Relaxed structures: P63/mmc PdTe(10-10) on Fm-3m Ag(110)

1 cell of PdTe(10-10) on 2 of Ag(110), with [1-210] along [001]; the film is strained by +1.1% and −2.1% in the plane and +0.9% along its normal. The learned potential PET-MAD placed the film on the substrate, for up to three pairs of terminations. DFT then relaxed up to 6 Å on each side of the interface, with the rest of the substrate held and the rest of the film rigid, and the same atoms of each slab alone.

The interface (16 Ag, 8 Pd and 8 Te atoms), relaxed in r2SCAN+rVV10:
32
Lattice="0 4.0827 0 -5.7737 0 0 0 0 38.4" pbc="T T F"
Ag -4.33 2.042 6.775
Ag -1.443 2.042 6.775
Ag -5.771 0.001 8.098
Ag -2.884 0.001 8.098
Ag -4.326 2.042 9.599
Ag -1.439 2.042 9.599
Ag -5.773 0.001 11.022
Ag -2.886 0.001 11.022
Ag -4.333 2.04 12.466
Ag -1.446 2.041 12.482
Ag -2.901 4.08 13.916
Ag -0.002 4.08 13.913
Ag -4.342 2.036 15.351
Ag -1.456 2.037 15.353
Ag -5.709 4.076 16.776
Ag -2.977 4.073 16.782
Te -1.45 2.025 18.368
Pd -5.755 4.063 19.637
Pd -2.916 4.065 19.642
Te -4.336 2.022 20.743
Te -1.446 4.059 22.004
Pd -5.768 2.017 23.174
Pd -2.899 2.017 23.175
Te -4.332 4.058 24.407
Te -1.445 2.016 25.599
Pd -2.883 4.057 26.819
Pd -0.019 4.058 26.817
Te -4.34 2.016 27.978
Te -1.453 4.058 29.339
Pd -5.757 2.013 30.382
Pd -2.925 2.018 30.38
Te -4.338 4.058 31.613

The strained slab of P63/mmc PdTe(10-10) alone (8 Pd and 8 Te atoms), relaxed in r2SCAN+rVV10:
16
Lattice="0 4.0827 0 -5.7737 0 0 0 0 26.88" pbc="T T F"
Te -1.433 2.012 6.877
Pd -2.864 4.053 8.079
Pd -0.005 4.053 8.082
Te -4.322 2.012 9.116
Te -1.436 4.055 10.479
Pd -5.768 2.012 11.614
Pd -2.886 2.014 11.611
Te -4.329 4.055 12.845
Te -1.442 2.012 14.037
Pd -2.88 4.053 15.258
Pd -0.016 4.054 15.256
Te -4.336 2.012 16.417
Te -1.45 4.054 17.777
Pd -5.754 2.009 18.821
Pd -2.922 2.014 18.819
Te -4.335 4.055 20.052
